Relaxed structures: Fm-3m RbF(100) on P63/mmc MoS2(0001)

5 cells of RbF(100) on 9 of MoS2(0001), with [001] along [1-100]; the film is strained by +2.3% and −1.6% in the plane and +0.1% along its normal. The learned potential PET-MAD placed the film on the substrate, for up to three pairs of terminations. DFT then relaxed up to 6 Å on each side of the interface, with the rest of the substrate held and the rest of the film rigid, and the same atoms of each slab alone.

The interface (35 F, 36 Mo, 35 Rb and 72 S atoms), relaxed in r2SCAN+rVV10:
178
Lattice="0 5.4989 0 -14.2865 -2.7494 0 0 0 56" pbc="T T F"
S -12.7 -1.832 7.148
S -9.526 -1.832 7.148
S -11.113 0.918 7.148
S -7.938 0.918 7.148
S -4.763 0.918 7.148
S -1.589 0.918 7.148
S -6.351 3.667 7.148
S -3.176 3.667 7.148
S -0.001 3.667 7.148
Mo -11.114 -0.916 8.704
Mo -7.939 -0.916 8.704
Mo -4.764 -0.916 8.704
Mo -12.701 1.833 8.704
Mo -9.527 1.833 8.704
Mo -6.352 1.833 8.704
Mo -3.177 1.833 8.704
Mo -0.002 1.833 8.704
Mo -1.59 4.583 8.704
S -12.701 -1.831 10.26
S -9.526 -1.831 10.26
S -11.114 0.918 10.26
S -7.939 0.918 10.26
S -4.764 0.918 10.26
S -1.589 0.918 10.26
S -6.352 3.668 10.26
S -3.177 3.668 10.26
S -0.002 3.668 10.26
S -11.112 -0.916 13.309
S -7.937 -0.916 13.309
S -4.762 -0.916 13.309
S -12.699 1.833 13.309
S -9.524 1.833 13.309
S -6.349 1.833 13.309
S -3.175 1.833 13.309
S 0 1.833 13.309
S -1.587 4.582 13.309
Mo -12.699 -1.833 14.865
Mo -9.524 -1.833 14.865
Mo -11.112 0.916 14.865
Mo -7.937 0.916 14.865
Mo -4.762 0.916 14.865
Mo -1.587 0.916 14.865
Mo -6.349 3.666 14.865
Mo -3.175 3.666 14.865
Mo 0 3.666 14.865
S -11.112 -0.916 16.421
S -7.937 -0.916 16.421
S -4.762 -0.916 16.421
S -12.699 1.833 16.421
S -9.524 1.833 16.421
S -6.349 1.833 16.421
S -3.175 1.833 16.421
S 0 1.833 16.421
S -1.587 4.582 16.421
S -12.699 -1.833 19.511
S -9.524 -1.833 19.511
S -11.112 0.916 19.511
S -7.937 0.916 19.511
S -4.762 0.916 19.511
S -1.587 0.916 19.511
S -6.349 3.666 19.511
S -3.175 3.666 19.511
S 0 3.666 19.511
Mo -11.112 -0.916 21.066
Mo -7.937 -0.916 21.066
Mo -4.762 -0.916 21.066
Mo -12.699 1.833 21.066
Mo -9.524 1.833 21.066
Mo -6.349 1.833 21.066
Mo -3.175 1.833 21.066
Mo 0 1.833 21.066
Mo -1.587 4.582 21.066
S -12.699 -1.833 22.622
S -9.524 -1.833 22.622
S -11.112 0.916 22.622
S -7.937 0.916 22.622
S -4.762 0.916 22.622
S -1.587 0.916 22.622
S -6.349 3.666 22.622
S -3.175 3.666 22.622
S 0 3.666 22.622
S -14.283 -0.919 25.71
S -11.107 -0.921 25.711
S -7.933 -0.921 25.711
S -12.694 1.828 25.71
S -9.519 1.831 25.711
S -6.344 1.83 25.711
S -3.171 1.828 25.711
S -4.757 4.578 25.711
S -1.581 4.578 25.71
Mo -12.697 -1.838 27.265
Mo -14.281 0.913 27.265
Mo -11.107 0.912 27.266
Mo -7.931 0.913 27.266
Mo -4.759 0.913 27.266
Mo -1.582 0.912 27.266
Mo -9.519 3.663 27.266
Mo -6.346 3.662 27.266
Mo -3.168 3.661 27.265
S -11.108 -0.925 28.818
S -7.934 -0.917 28.818
S -12.695 1.825 28.82
S -9.516 1.831 28.823
S -6.346 1.83 28.824
S -3.169 1.827 28.822
S 0 1.833 28.821
S -4.757 4.573 28.817
S -1.578 4.582 28.82
Rb -13.518 -2.325 32.022
F -13.515 0.424 32.043
Rb -10.658 0.433 32.021
F -7.801 0.419 32.044
Rb -4.945 0.437 32.02
F -2.089 0.422 32.041
F -10.66 3.177 32.038
Rb -7.802 3.161 32.014
F -4.944 3.18 32.039
Rb -2.086 3.168 32.019
F -13.515 -2.33 34.795
Rb -13.515 0.419 34.798
F -10.658 0.42 34.795
Rb -7.8 0.416 34.798
F -4.942 0.422 34.795
Rb -2.087 0.419 34.798
Rb -10.657 3.169 34.797
F -7.8 3.165 34.792
Rb -4.943 3.172 34.796
F -2.086 3.169 34.794
Rb -13.511 -2.33 37.589
F -13.511 0.419 37.589
Rb -10.653 0.419 37.589
F -7.796 0.419 37.589
Rb -4.939 0.419 37.589
F -2.082 0.419 37.589
F -10.653 3.169 37.589
Rb -7.796 3.169 37.589
F -4.939 3.169 37.589
Rb -2.082 3.169 37.589
F -13.511 -2.33 40.388
Rb -13.511 0.419 40.388
F -10.653 0.419 40.388
Rb -7.796 0.419 40.388
F -4.939 0.419 40.388
Rb -2.082 0.419 40.388
Rb -10.653 3.169 40.388
F -7.796 3.169 40.388
Rb -4.939 3.169 40.388
F -2.082 3.169 40.388
Rb -13.511 -2.33 43.186
F -13.511 0.419 43.186
Rb -10.653 0.419 43.186
F -7.796 0.419 43.186
Rb -4.939 0.419 43.186
F -2.082 0.419 43.186
F -10.653 3.169 43.186
Rb -7.796 3.169 43.186
F -4.939 3.169 43.186
Rb -2.082 3.169 43.186
F -13.515 -2.326 46.011
Rb -13.501 0.427 45.982
F -10.658 0.424 46.011
Rb -7.786 0.427 45.982
F -4.943 0.424 46.011
Rb -2.071 0.427 45.982
Rb -10.643 3.177 45.982
F -7.8 3.173 46.011
Rb -4.929 3.177 45.982
F -2.086 3.173 46.011
F -13.513 0.418 48.733
F -7.798 0.418 48.733
F -2.083 0.418 48.733
F -10.655 3.168 48.733
F -4.941 3.167 48.733
Rb -13.511 -2.33 48.786
Rb -10.654 0.419 48.786
Rb -4.94 0.419 48.786
Rb -7.797 3.169 48.786
Rb -2.082 3.169 48.786

The strained slab of Fm-3m RbF(100) alone (35 F and 35 Rb atoms), relaxed in r2SCAN+rVV10:
70
Lattice="0 5.4989 0 -14.2865 -2.7494 0 0 0 30.24" pbc="T T F"
Rb -13.506 -2.334 6.72
Rb -10.649 0.416 6.72
Rb -4.934 0.415 6.72
Rb -7.791 3.165 6.72
Rb -2.077 3.165 6.72
F -13.507 0.415 6.775
F -7.792 0.415 6.775
F -2.078 0.415 6.775
F -10.65 3.165 6.775
F -4.935 3.165 6.775
F -13.507 -2.333 9.501
Rb -13.505 0.415 9.531
F -10.65 0.416 9.501
Rb -7.79 0.416 9.531
F -4.936 0.416 9.501
Rb -2.076 0.415 9.531
Rb -10.648 3.165 9.531
F -7.793 3.165 9.501
Rb -4.933 3.165 9.531
F -2.078 3.166 9.501
Rb -13.504 -2.334 12.323
F -13.504 0.415 12.323
Rb -10.647 0.415 12.323
F -7.79 0.415 12.323
Rb -4.933 0.415 12.323
F -2.075 0.415 12.323
F -10.647 3.164 12.323
Rb -7.79 3.164 12.323
F -4.933 3.164 12.323
Rb -2.075 3.164 12.323
F -13.504 -2.334 15.122
Rb -13.504 0.415 15.122
F -10.647 0.415 15.122
Rb -7.79 0.415 15.122
F -4.933 0.415 15.122
Rb -2.075 0.415 15.122
Rb -10.647 3.164 15.122
F -7.79 3.164 15.122
Rb -4.933 3.164 15.122
F -2.075 3.164 15.122
Rb -13.504 -2.334 17.92
F -13.504 0.415 17.92
Rb -10.647 0.415 17.92
F -7.79 0.415 17.92
Rb -4.933 0.415 17.92
F -2.075 0.415 17.92
F -10.647 3.164 17.92
Rb -7.79 3.164 17.92
F -4.933 3.164 17.92
Rb -2.075 3.164 17.92
F -13.509 -2.33 20.745
Rb -13.494 0.423 20.715
F -10.651 0.419 20.745
Rb -7.78 0.423 20.715
F -4.937 0.419 20.745
Rb -2.065 0.423 20.715
Rb -10.637 3.172 20.715
F -7.794 3.169 20.745
Rb -4.922 3.172 20.715
F -2.079 3.169 20.745
Rb -13.505 -2.335 23.52
F -13.506 0.414 23.467
Rb -10.648 0.415 23.52
F -7.792 0.414 23.467
Rb -4.933 0.415 23.52
F -2.077 0.414 23.467
F -10.649 3.163 23.467
Rb -7.79 3.164 23.52
F -4.934 3.163 23.467
Rb -2.076 3.164 23.52
